Relaxed structures from a DFT study of these cases:
- a 2-atom Al cluster on bare α-Al2O3(0001)
- a single Al adatom on bare α-Al2O3(0001)
- a 3-atom Al cluster on bare α-Al2O3(0001)
- a 4-atom Al cluster on bare α-Al2O3(0001)
- a 5-atom Al cluster on bare α-Al2O3(0001)
- a 6-atom Al cluster on bare α-Al2O3(0001)

They can include metastable forms and reference structures, such as a clean host or a free molecule. Learned potentials proposed many of the starting structures, and made any amorphous part.

A slab (Al61O84, net moment 1 μB), relaxed in PBEsol with the first 35 atoms held:
145
Lattice="12.5758 0 0 -6.2879 10.891 0 0 0 25.3" pbc="T T F"
Al 0.001 0 2
Al 8.085 1.556 2
Al 3.594 3.112 2
Al -0.897 4.668 2
Al 7.187 6.224 2
Al 2.696 7.78 2
Al -1.796 9.336 2
O 11.002 0.59 2.137
O 1.299 1.069 2.137
O 3.871 1.453 2.137
O 6.511 2.146 2.137
O 9.383 2.625 2.137
O -0.621 3.009 2.137
O 2.019 3.702 2.137
O 4.892 4.181 2.137
O 7.464 4.565 2.137
O -2.472 5.258 2.137
O 0.401 5.737 2.137
O 2.972 6.121 2.137
O 5.612 6.814 2.137
O -4.091 7.293 2.137
O -1.519 7.677 2.137
O 1.121 8.369 2.137
O 3.994 8.848 2.137
O 6.565 9.233 2.137
O -3.37 9.925 2.137
O -0.498 10.404 2.137
O 2.074 10.789 2.137
Al 5.39 1.038 3.002
Al 0.899 2.593 3.002
Al 8.984 4.149 3.002
Al 4.492 5.705 3.002
Al 0.001 7.261 3.002
Al -4.49 8.817 3.002
Al 3.594 10.373 3.002
Al 2.691 0.523 3.287
Al 10.78 2.078 3.295
Al 6.291 3.635 3.297
Al 1.797 5.189 3.3
Al -2.695 6.733 3.292
Al 5.388 8.296 3.292
Al 0.907 9.852 3.296
O 4.29 0.053 4.295
O 6.787 0.562 4.298
O 9.599 0.935 4.287
O -0.215 1.633 4.27
O 2.317 2.12 4.299
O 5.096 2.485 4.286
O 7.856 3.162 4.304
O 10.377 3.677 4.286
O 0.618 4.054 4.3
O 3.369 4.744 4.293
O 5.889 5.221 4.288
O 8.696 5.595 4.286
O -1.109 6.296 4.299
O 1.398 6.792 4.3
O 4.206 7.154 4.291
O 6.974 7.838 4.286
O -3.094 8.319 4.281
O -0.279 8.738 4.314
O 2.476 9.4 4.288
O 4.994 9.891 4.276
O -4.767 10.264 4.275
Al -0.007 0.012 5.139
Al 8.103 1.547 5.21
Al 3.594 3.147 5.199
Al -0.907 4.673 5.202
Al 7.19 6.207 5.182
Al 2.698 7.78 5.193
Al -1.815 9.299 5.165
Al 5.403 1.049 5.517
Al 0.889 2.629 5.628
Al 8.978 4.147 5.612
Al 4.481 5.698 5.637
Al 0.025 7.262 5.626
Al -4.489 8.784 5.602
Al 3.585 10.39 5.625
O 1.112 0.959 6.411
O 6.584 9.451 6.449
O -3.153 9.803 6.424
O 8.359 0.117 6.473
O 11.208 0.469 6.466
O 3.909 1.619 6.518
O 9.189 2.527 6.495
O -0.631 3.233 6.473
O 2.222 3.569 6.528
O 4.695 4.066 6.475
O 7.461 4.772 6.498
O -2.305 5.155 6.505
O 0.24 5.645 6.525
O 2.991 6.35 6.529
O 5.808 6.72 6.466
O 8.285 7.185 6.5
O -1.489 7.918 6.49
O 1.304 8.28 6.532
O 3.813 8.739 6.455
O 6.614 2.006 6.559
O -0.704 10.455 6.674
Al 2.654 0.484 7.212
Al 5.397 8.315 7.265
Al 10.81 2.057 7.506
Al 6.254 3.662 7.544
Al -2.703 6.74 7.507
Al 1.826 5.177 7.574
Al 0.988 9.865 7.596
Al 0.007 0.002 7.735
Al 8.132 1.549 7.825
Al 3.57 3.14 7.837
Al -0.858 4.642 7.8
Al 7.17 6.232 7.787
Al 2.735 7.793 7.808
Al -1.803 9.311 7.811
Al 5.446 1.011 8.19
O -4.672 10.413 8.519
O 9.656 1.112 8.613
O -0.34 1.52 8.588
O 5.093 2.651 8.623
O 7.685 3.095 8.647
O 6.026 5.147 8.629
O -2.929 8.217 8.608
O 5.166 9.724 8.614
O 4.037 0.02 8.723
O 7.002 0.45 8.68
O 2.405 1.945 8.7
O -2 3.548 8.665
O 0.65 4.202 8.673
O 3.234 4.662 8.702
O 8.69 5.83 8.675
O -1.29 6.186 8.651
O 1.62 6.685 8.702
O 4.316 7.385 8.69
O 6.78 7.807 8.72
O -0.267 8.926 8.677
O 2.395 9.325 8.68
Al 8.995 4.159 8.786
Al 0.021 7.255 8.798
Al 4.515 5.677 9.301
Al 3.592 10.436 9.31
Al 0.798 2.609 9.369
Al -4.39 8.751 9.355
Al 2.577 0.48 9.838
Al 5.434 8.304 9.975
Al 5.345 10.688 11.206
Al -4.795 9.769 11.657
Al 0.996 1.402 11.771

A slab (Al61O84, net moment 1 μB), relaxed in rev-vdW-DF2 with the first 35 atoms held:
145
Lattice="12.5758 0 0 -6.2879 10.891 0 0 0 25.3" pbc="T T F"
Al 0.001 0 2
Al 8.085 1.556 2
Al 3.594 3.112 2
Al -0.897 4.668 2
Al 7.187 6.224 2
Al 2.696 7.78 2
Al -1.796 9.336 2
O 11.002 0.59 2.137
O 1.299 1.069 2.137
O 3.871 1.453 2.137
O 6.511 2.146 2.137
O 9.383 2.625 2.137
O -0.621 3.009 2.137
O 2.019 3.702 2.137
O 4.892 4.181 2.137
O 7.464 4.565 2.137
O -2.472 5.258 2.137
O 0.401 5.737 2.137
O 2.972 6.121 2.137
O 5.612 6.814 2.137
O -4.091 7.293 2.137
O -1.519 7.677 2.137
O 1.121 8.369 2.137
O 3.994 8.848 2.137
O 6.565 9.233 2.137
O -3.37 9.925 2.137
O -0.498 10.404 2.137
O 2.074 10.789 2.137
Al 5.39 1.038 3.002
Al 0.899 2.593 3.002
Al 8.984 4.149 3.002
Al 4.492 5.705 3.002
Al 0.001 7.261 3.002
Al -4.49 8.817 3.002
Al 3.594 10.373 3.002
Al 2.691 0.523 3.295
Al 10.779 2.079 3.303
Al 6.291 3.635 3.306
Al 1.796 5.189 3.308
Al -2.694 6.733 3.299
Al 5.388 8.295 3.299
Al 0.907 9.853 3.304
O 4.289 0.052 4.308
O 6.789 0.561 4.311
O 9.599 0.936 4.296
O -0.216 1.631 4.28
O 2.316 2.118 4.308
O 5.097 2.485 4.298
O 7.855 3.164 4.313
O 10.379 3.678 4.295
O 0.618 4.054 4.308
O 3.367 4.742 4.303
O 5.889 5.22 4.298
O 8.697 5.598 4.296
O -1.111 6.298 4.307
O 1.4 6.792 4.309
O 4.206 7.155 4.301
O 6.973 7.837 4.297
O -3.094 8.319 4.29
O -0.278 8.74 4.324
O 2.476 9.4 4.297
O 4.996 9.89 4.286
O -4.767 10.266 4.286
Al 12.567 0.012 5.153
Al 8.104 1.55 5.221
Al 3.593 3.144 5.21
Al -0.906 4.676 5.213
Al 7.189 6.204 5.195
Al 2.697 7.781 5.206
Al -1.815 9.298 5.178
Al 5.406 1.049 5.542
Al 0.886 2.629 5.642
Al 8.981 4.149 5.633
Al 0.027 7.262 5.646
Al -4.488 8.782 5.617
Al 3.585 10.39 5.639
Al 4.48 5.697 5.652
O 1.111 0.959 6.429
O -3.155 9.804 6.444
O 8.359 0.114 6.491
O 11.207 0.467 6.488
O 3.902 1.619 6.535
O 9.194 2.527 6.511
O -0.635 3.23 6.492
O 2.217 3.568 6.543
O 4.697 4.063 6.489
O 7.459 4.774 6.514
O -2.301 5.161 6.521
O 0.24 5.643 6.539
O 2.989 6.349 6.549
O 5.806 6.722 6.486
O 8.286 7.186 6.523
O -1.491 7.919 6.506
O 1.308 8.282 6.546
O 3.816 8.74 6.475
O 6.587 9.449 6.475
O 6.623 2.011 6.577
O -0.697 10.452 6.7
Al 2.65 0.483 7.229
Al 5.396 8.315 7.288
Al 10.812 2.058 7.527
Al -2.701 6.74 7.528
Al 6.258 3.664 7.559
Al 1.821 5.178 7.59
Al 0.992 9.86 7.614
Al 0.006 0.001 7.765
Al 8.139 1.552 7.843
Al -0.861 4.647 7.821
Al 7.169 6.231 7.815
Al 2.737 7.789 7.835
Al -1.799 9.306 7.832
Al 3.566 3.139 7.857
Al 5.451 1.005 8.262
O 9.66 1.112 8.638
O -0.338 1.522 8.62
O 5.091 2.651 8.649
O -2.932 8.219 8.633
O -4.67 10.415 8.559
O 7.016 0.449 8.711
O 2.404 1.95 8.734
O 7.692 3.096 8.677
O -2.004 3.555 8.695
O 0.645 4.207 8.698
O 3.23 4.66 8.721
O 6.022 5.146 8.654
O 8.69 5.824 8.705
O -1.284 6.191 8.681
O 1.613 6.688 8.731
O 4.317 7.371 8.723
O -0.266 8.921 8.711
O 2.4 9.324 8.706
O 5.163 9.724 8.651
O 4.043 0.014 8.76
O 6.784 7.808 8.759
Al 8.994 4.158 8.89
Al 0.02 7.255 8.907
Al 0.794 2.619 9.4
Al 4.511 5.658 9.352
Al -4.385 8.748 9.397
Al 3.585 10.443 9.352
Al 2.588 0.488 9.872
Al 5.424 8.292 10.006
Al 5.342 10.663 11.269
Al -4.745 9.771 11.73
Al 1.004 1.411 11.82

A slab (Al61O84, net moment 1 μB), relaxed in PBEsol with the first 35 atoms held:
145
Lattice="12.5758 0 0 -6.2879 10.891 0 0 0 25.3" pbc="T T F"
Al 0.001 0 2
Al 8.085 1.556 2
Al 3.594 3.112 2
Al -0.897 4.668 2
Al 7.187 6.224 2
Al 2.696 7.78 2
Al -1.796 9.336 2
O 11.002 0.59 2.137
O 1.299 1.069 2.137
O 3.871 1.453 2.137
O 6.511 2.146 2.137
O 9.383 2.625 2.137
O -0.621 3.009 2.137
O 2.019 3.702 2.137
O 4.892 4.181 2.137
O 7.464 4.565 2.137
O -2.472 5.258 2.137
O 0.401 5.737 2.137
O 2.972 6.121 2.137
O 5.612 6.814 2.137
O -4.091 7.293 2.137
O -1.519 7.677 2.137
O 1.121 8.369 2.137
O 3.994 8.848 2.137
O 6.565 9.233 2.137
O -3.37 9.925 2.137
O -0.498 10.404 2.137
O 2.074 10.789 2.137
Al 5.39 1.038 3.002
Al 0.899 2.593 3.002
Al 8.984 4.149 3.002
Al 4.492 5.705 3.002
Al 0.001 7.261 3.002
Al -4.49 8.817 3.002
Al 3.594 10.373 3.002
Al 2.696 0.526 3.297
Al 10.779 2.071 3.292
Al 6.284 3.628 3.293
Al 1.801 5.189 3.297
Al -2.693 6.739 3.284
Al 5.382 8.302 3.297
Al 0.908 9.851 3.296
O 4.254 0.045 4.323
O 6.773 0.545 4.293
O 9.594 0.928 4.288
O -0.212 1.625 4.288
O 2.301 2.11 4.296
O 5.094 2.48 4.295
O 7.856 3.174 4.288
O 10.376 3.67 4.271
O 0.621 4.044 4.277
O 3.38 4.732 4.288
O 5.884 5.218 4.282
O 8.687 5.613 4.291
O -1.118 6.298 4.278
O 1.408 6.784 4.296
O 4.21 7.154 4.285
O 6.972 7.844 4.287
O -3.09 8.356 4.3
O -0.267 8.713 4.284
O 2.488 9.403 4.287
O 5.012 9.895 4.304
O -4.771 10.272 4.305
Al -0.889 4.671 5.135
Al 0.005 0.025 5.207
Al 8.069 1.534 5.18
Al 3.588 3.119 5.197
Al 7.15 6.209 5.177
Al 2.712 7.789 5.205
Al -1.747 9.32 5.181
Al -4.512 8.828 5.525
Al 5.372 1.033 5.622
Al 0.92 2.603 5.631
Al 8.948 4.136 5.595
Al 4.476 5.709 5.609
Al 0.051 7.263 5.632
Al 3.587 10.357 5.638
O 9.181 2.506 6.435
O -0.632 3.23 6.447
O -2.294 5.124 6.424
O -1.519 7.912 6.439
O 8.373 0.122 6.515
O 11.197 0.5 6.477
O 1.086 0.986 6.518
O 3.859 1.645 6.518
O 6.673 2.029 6.493
O 2.203 3.615 6.486
O 4.711 4.091 6.506
O 7.471 4.807 6.489
O 0.197 5.621 6.466
O 2.978 6.329 6.507
O 5.785 6.701 6.487
O 8.311 7.232 6.484
O 1.324 8.287 6.486
O 3.823 8.734 6.48
O 6.62 9.425 6.544
O -0.714 10.292 6.523
O -3.32 9.713 6.694
Al -2.659 6.717 7.211
Al 10.756 2.097 7.273
Al 6.296 3.629 7.502
Al 1.771 5.212 7.51
Al 5.361 8.327 7.542
Al 2.66 0.567 7.59
Al 0.933 9.828 7.566
Al -0.915 4.657 7.72
Al -0.031 0.073 7.848
Al 8.097 1.557 7.78
Al 3.568 3.127 7.79
Al 7.171 6.229 7.777
Al 2.682 7.807 7.815
Al -1.732 9.298 7.853
Al -4.485 8.902 8.23
O -1.326 6.265 8.522
O 7.693 3.092 8.6
O 10.464 3.537 8.581
O 0.563 4.252 8.647
O 8.77 5.809 8.627
O 1.537 6.686 8.631
O 6.829 7.779 8.593
O 5.121 9.834 8.62
O 6.979 0.45 8.672
O 9.686 1.194 8.694
O -0.418 1.646 8.747
O 2.457 2.036 8.669
O 5.105 2.712 8.653
O 3.164 4.645 8.671
O 6.086 5.12 8.677
O 4.218 7.374 8.677
O -2.939 8.14 8.728
O -0.237 8.828 8.676
O 2.35 9.352 8.676
O -4.803 10.529 8.694
O -2.192 10.835 8.688
Al 5.389 1.045 8.791
Al 4.486 5.704 8.783
Al 8.857 4.133 9.327
Al 3.614 10.375 9.293
Al 1.003 2.651 9.353
Al 0.053 7.219 9.357
Al -2.615 6.628 9.846
Al 10.819 2.214 9.984
Al 0.177 4.389 10.926
Al -2.414 4.444 11.482
Al -0.94 6.527 11.852

A slab (Al61O84, net moment 1 μB), relaxed in rev-vdW-DF2 with the first 35 atoms held:
145
Lattice="12.5758 0 0 -6.2879 10.891 0 0 0 25.3" pbc="T T F"
Al 0.001 0 2
Al 8.085 1.556 2
Al 3.594 3.112 2
Al -0.897 4.668 2
Al 7.187 6.224 2
Al 2.696 7.78 2
Al -1.796 9.336 2
O 11.002 0.59 2.137
O 1.299 1.069 2.137
O 3.871 1.453 2.137
O 6.511 2.146 2.137
O 9.383 2.625 2.137
O -0.621 3.009 2.137
O 2.019 3.702 2.137
O 4.892 4.181 2.137
O 7.464 4.565 2.137
O -2.472 5.258 2.137
O 0.401 5.737 2.137
O 2.972 6.121 2.137
O 5.612 6.814 2.137
O -4.091 7.293 2.137
O -1.519 7.677 2.137
O 1.121 8.369 2.137
O 3.994 8.848 2.137
O 6.565 9.233 2.137
O -3.37 9.925 2.137
O -0.498 10.404 2.137
O 2.074 10.789 2.137
Al 5.39 1.038 3.002
Al 0.899 2.593 3.002
Al 8.984 4.149 3.002
Al 4.492 5.705 3.002
Al 0.001 7.261 3.002
Al -4.49 8.817 3.002
Al 3.594 10.373 3.002
Al 2.696 0.525 3.307
Al 10.779 2.071 3.3
Al 6.283 3.628 3.302
Al 1.802 5.188 3.305
Al -2.693 6.739 3.292
Al 5.382 8.302 3.306
Al 0.908 9.852 3.303
O 4.252 0.043 4.334
O 6.774 0.543 4.303
O 9.591 0.93 4.298
O -0.214 1.624 4.298
O 2.301 2.111 4.306
O 5.094 2.479 4.303
O 7.855 3.175 4.298
O 10.376 3.669 4.28
O 0.62 4.046 4.286
O 3.38 4.731 4.296
O 5.886 5.218 4.291
O 8.686 5.614 4.3
O -1.12 6.296 4.287
O 1.408 6.783 4.304
O 4.21 7.156 4.294
O 6.972 7.846 4.297
O -3.087 8.357 4.313
O -0.267 8.712 4.291
O 2.486 9.402 4.298
O 5.011 9.896 4.314
O -4.769 10.275 4.319
Al -0.89 4.67 5.149
Al 0.004 0.024 5.222
Al 8.065 1.534 5.194
Al 3.591 3.118 5.209
Al 7.151 6.213 5.189
Al 2.712 7.785 5.216
Al -1.741 9.319 5.19
Al 5.37 1.033 5.645
Al 0.922 2.604 5.646
Al 8.946 4.137 5.607
Al 4.477 5.708 5.631
Al 0.052 7.262 5.644
Al -4.513 8.831 5.551
Al 3.584 10.356 5.653
O -2.296 5.121 6.446
O 8.371 0.12 6.538
O 11.191 0.505 6.498
O 1.085 0.991 6.542
O 3.855 1.645 6.534
O 6.675 2.03 6.508
O 9.181 2.508 6.457
O -0.634 3.228 6.466
O 2.205 3.619 6.504
O 4.716 4.085 6.521
O 7.47 4.804 6.511
O 0.195 5.624 6.486
O 2.975 6.33 6.52
O 5.789 6.706 6.503
O 8.316 7.228 6.501
O -1.521 7.91 6.46
O 1.319 8.285 6.503
O 3.824 8.733 6.497
O -0.717 10.288 6.539
O 6.61 9.432 6.557
O -3.328 9.717 6.735
Al -2.655 6.712 7.229
Al 10.751 2.102 7.29
Al 6.297 3.626 7.521
Al 1.774 5.211 7.531
Al 2.66 0.577 7.614
Al 5.361 8.332 7.558
Al 0.932 9.826 7.586
Al 8.096 1.553 7.81
Al 3.574 3.131 7.811
Al -0.909 4.656 7.75
Al 7.171 6.23 7.797
Al 2.683 7.803 7.835
Al -0.039 0.08 7.877
Al -1.732 9.307 7.875
Al -4.476 8.914 8.303
O 7.695 3.092 8.625
O 10.461 3.537 8.617
O -1.326 6.262 8.565
O 6.834 7.784 8.619
O 5.115 9.835 8.648
O 6.973 0.451 8.705
O 9.684 1.186 8.738
O 2.46 2.046 8.698
O 5.107 2.707 8.685
O 0.572 4.246 8.662
O 3.177 4.65 8.7
O 6.086 5.126 8.709
O 8.769 5.81 8.661
O 1.54 6.684 8.658
O 4.219 7.37 8.704
O -0.239 8.83 8.702
O 2.345 9.346 8.697
O -4.81 10.543 8.733
O -2.186 10.841 8.726
O -0.415 1.651 8.789
O -2.934 8.149 8.773
Al 5.391 1.048 8.906
Al 4.492 5.707 8.895
Al 1.008 2.663 9.39
Al 8.85 4.136 9.364
Al 0.061 7.227 9.388
Al 3.607 10.354 9.351
Al -2.622 6.637 9.882
Al 10.811 2.208 10.007
Al 0.176 4.353 11.049
Al -2.448 4.443 11.545
Al -0.947 6.538 11.902

A slab (Al62O84), relaxed in r2SCAN+rVV10 with the first 35 atoms held:
146
Lattice="12.5758 0 0 -6.2879 10.891 0 0 0 25.3" pbc="T T F"
Al 0.001 0 2
Al 8.085 1.556 2
Al 3.594 3.112 2
Al -0.897 4.668 2
Al 7.187 6.224 2
Al 2.696 7.78 2
Al -1.796 9.336 2
O 11.002 0.59 2.137
O 1.299 1.069 2.137
O 3.871 1.453 2.137
O 6.511 2.146 2.137
O 9.383 2.625 2.137
O -0.621 3.009 2.137
O 2.019 3.702 2.137
O 4.892 4.181 2.137
O 7.464 4.565 2.137
O -2.472 5.258 2.137
O 0.401 5.737 2.137
O 2.972 6.121 2.137
O 5.612 6.814 2.137
O -4.091 7.293 2.137
O -1.519 7.677 2.137
O 1.121 8.369 2.137
O 3.994 8.848 2.137
O 6.565 9.233 2.137
O -3.37 9.925 2.137
O -0.498 10.404 2.137
O 2.074 10.789 2.137
Al 5.39 1.038 3.002
Al 0.899 2.593 3.002
Al 8.984 4.149 3.002
Al 4.492 5.705 3.002
Al 0.001 7.261 3.002
Al -4.49 8.817 3.002
Al 3.594 10.373 3.002
Al 2.691 0.524 3.283
Al 10.783 2.067 3.285
Al 6.283 3.627 3.283
Al 1.8 5.182 3.283
Al -2.691 6.745 3.27
Al 5.386 8.308 3.281
Al 0.904 9.853 3.275
O 4.272 0.066 4.268
O 6.785 0.564 4.272
O 9.587 0.949 4.286
O -0.212 1.625 4.276
O 2.299 2.117 4.28
O 5.106 2.493 4.284
O 7.863 3.18 4.297
O 10.377 3.681 4.273
O 0.625 4.047 4.275
O 3.395 4.728 4.286
O 5.92 5.216 4.311
O 8.675 5.596 4.293
O -1.117 6.271 4.288
O 1.409 6.77 4.276
O 4.223 7.144 4.281
O 6.96 7.863 4.279
O -3.095 8.329 4.271
O -0.282 8.704 4.257
O 2.488 9.397 4.272
O 4.995 9.897 4.279
O -4.784 10.266 4.285
Al -1.794 9.338 5.12
Al 12.562 0.014 5.188
Al 8.068 1.549 5.187
Al 3.587 3.111 5.182
Al -0.868 4.64 5.171
Al 7.167 6.276 5.161
Al 2.723 7.773 5.161
Al 8.985 4.13 5.515
Al 5.388 1.053 5.601
Al 0.897 2.587 5.634
Al 4.497 5.686 5.615
Al 0.034 7.226 5.582
Al -4.527 8.851 5.607
Al 3.614 10.374 5.621
O 8.342 0.119 6.435
O 11.193 0.494 6.447
O 3.861 1.662 6.443
O -0.633 3.24 6.441
O 8.278 7.175 6.42
O -1.491 7.903 6.415
O 1.321 8.243 6.402
O -3.186 9.797 6.45
O -0.682 10.283 6.42
O 1.128 0.937 6.466
O 6.686 2.004 6.498
O 9.187 2.581 6.516
O 2.204 3.582 6.495
O 4.726 4.069 6.508
O -2.341 5.152 6.475
O 0.185 5.625 6.492
O 2.985 6.31 6.487
O 5.82 6.673 6.489
O 3.811 8.736 6.473
O 6.569 9.466 6.517
O 7.626 4.712 6.693
Al -2.694 6.795 7.17
Al 0.903 9.816 7.246
Al 2.71 0.506 7.342
Al 10.788 2.059 7.504
Al 1.777 5.165 7.525
Al 5.38 8.359 7.544
Al 6.245 3.559 7.576
Al 2.689 7.77 7.736
Al -1.765 9.33 7.706
Al 12.545 0.026 7.798
Al 8.066 1.501 7.803
Al 3.562 3.079 7.777
Al -0.875 4.643 7.774
Al 7.162 6.28 7.808
Al 8.89 4.123 8.22
O -2.977 8.177 8.503
O 2.248 9.355 8.538
O -2.179 10.851 8.536
O 9.608 1.073 8.56
O -0.378 1.589 8.56
O 2.426 1.929 8.626
O 5.068 2.625 8.643
O 10.493 3.603 8.563
O -1.319 6.266 8.635
O 1.546 6.686 8.592
O 4.204 7.364 8.634
O 6.825 7.818 8.61
O -0.198 8.89 8.569
O 6.905 0.375 8.693
O 7.652 3.019 8.658
O 0.607 4.229 8.663
O 3.189 4.611 8.652
O 6.062 5.128 8.659
O 8.776 5.841 8.717
O 5.105 9.832 8.663
Al 4.473 5.701 8.822
O -4.748 10.497 8.78
Al 5.329 1.038 9.256
Al 0.804 2.622 9.314
Al 0.071 7.249 9.277
Al -4.526 8.813 9.339
Al 3.567 10.401 9.286
Al -2.649 6.857 9.79
Al 1.083 9.941 10.003
Al 2.192 0.805 10.206
Al -1.916 10.41 11.072
Al -0.954 8.045 11.546
Al -3.505 8.409 11.75

A slab (Al62O84), relaxed in r2SCAN+rVV10 with the first 35 atoms held:
146
Lattice="12.5758 0 0 -6.2879 10.891 0 0 0 25.3" pbc="T T F"
Al 0.001 0 2
Al 8.085 1.556 2
Al 3.594 3.112 2
Al -0.897 4.668 2
Al 7.187 6.224 2
Al 2.696 7.78 2
Al -1.796 9.336 2
O 11.002 0.59 2.137
O 1.299 1.069 2.137
O 3.871 1.453 2.137
O 6.511 2.146 2.137
O 9.383 2.625 2.137
O -0.621 3.009 2.137
O 2.019 3.702 2.137
O 4.892 4.181 2.137
O 7.464 4.565 2.137
O -2.472 5.258 2.137
O 0.401 5.737 2.137
O 2.972 6.121 2.137
O 5.612 6.814 2.137
O -4.091 7.293 2.137
O -1.519 7.677 2.137
O 1.121 8.369 2.137
O 3.994 8.848 2.137
O 6.565 9.233 2.137
O -3.37 9.925 2.137
O -0.498 10.404 2.137
O 2.074 10.789 2.137
Al 5.39 1.038 3.002
Al 0.899 2.593 3.002
Al 8.984 4.149 3.002
Al 4.492 5.705 3.002
Al 0.001 7.261 3.002
Al -4.49 8.817 3.002
Al 3.594 10.373 3.002
Al 2.695 0.516 3.276
Al 10.773 2.076 3.287
Al 6.298 3.631 3.282
Al 1.797 5.191 3.285
Al -2.697 6.739 3.278
Al 5.386 8.299 3.286
Al 0.905 9.855 3.279
O 4.269 0.074 4.269
O 6.791 0.567 4.278
O 9.603 0.932 4.268
O -0.203 1.621 4.279
O 2.304 2.136 4.297
O 5.121 2.49 4.278
O 7.872 3.178 4.279
O 10.4 3.673 4.29
O 0.62 4.046 4.3
O 3.354 4.712 4.312
O 5.876 5.216 4.283
O 8.69 5.597 4.277
O -1.109 6.288 4.278
O 1.403 6.775 4.278
O 4.196 7.142 4.282
O 6.957 7.846 4.282
O -3.098 8.339 4.263
O -0.284 8.716 4.263
O 2.485 9.397 4.27
O 4.994 9.886 4.279
O -4.789 10.281 4.294
Al -1.797 9.337 5.121
Al 8.106 1.562 5.175
Al 3.642 3.102 5.166
Al -0.893 4.679 5.195
Al 7.164 6.207 5.167
Al 2.701 7.785 5.17
Al 6.253 10.885 5.187
Al 0.878 2.6 5.525
Al 5.432 1.058 5.602
Al 8.974 4.132 5.621
Al 4.471 5.708 5.619
Al 0.019 7.248 5.595
Al -4.537 8.814 5.594
Al 3.603 10.375 5.627
O 8.346 0.118 6.429
O 3.87 1.685 6.429
O 9.209 2.51 6.45
O -2.279 5.168 6.449
O 8.278 7.179 6.412
O -1.513 7.905 6.427
O 1.31 8.267 6.413
O -3.186 9.793 6.422
O -0.7 10.307 6.435
O 11.204 0.487 6.451
O 1.139 1.01 6.495
O 6.71 2.036 6.493
O -0.57 3.204 6.521
O 4.668 4.07 6.491
O 7.47 4.788 6.493
O 0.185 5.652 6.5
O 2.952 6.314 6.505
O 5.77 6.704 6.484
O 3.799 8.74 6.48
O 6.574 9.481 6.509
O 2.066 3.487 6.698
Al 2.734 0.49 7.205
Al -2.72 6.768 7.22
Al 0.901 9.852 7.273
Al 10.758 2.074 7.521
Al 6.334 3.612 7.531
Al 5.366 8.33 7.529
Al 1.752 5.257 7.585
Al -1.775 9.321 7.717
Al 8.12 1.571 7.772
Al 3.647 3.101 7.814
Al -0.934 4.724 7.819
Al 7.181 6.24 7.752
Al 2.674 7.808 7.76
Al 6.236 10.878 7.808
Al 0.927 2.675 8.239
O 4.078 0.027 8.518
O -2.98 8.191 8.526
O -0.216 8.939 8.55
O 9.628 1.09 8.579
O -0.34 1.563 8.578
O 5.151 2.637 8.611
O 7.741 3.104 8.64
O -2.079 3.603 8.577
O 6.071 5.128 8.639
O 8.779 5.849 8.631
O 1.522 6.749 8.639
O 4.184 7.374 8.646
O 6.799 7.775 8.579
O 2.247 9.379 8.566
O 6.951 0.416 8.661
O 2.474 1.911 8.727
O 0.584 4.304 8.665
O 3.204 4.632 8.663
O -1.325 6.311 8.7
O 5.105 9.813 8.676
O -4.702 10.457 8.682
Al 4.494 5.721 8.838
Al 5.418 1.07 9.301
Al 8.997 4.14 9.259
Al 0.043 7.339 9.323
Al -4.566 8.76 9.307
Al 3.576 10.415 9.322
Al 2.804 0.39 9.853
Al -2.693 6.838 9.9
Al 1.119 10.028 10.05
Al 4.805 0.021 11.618
Al -0.869 8.382 11.577
Al -3.412 8.894 11.642
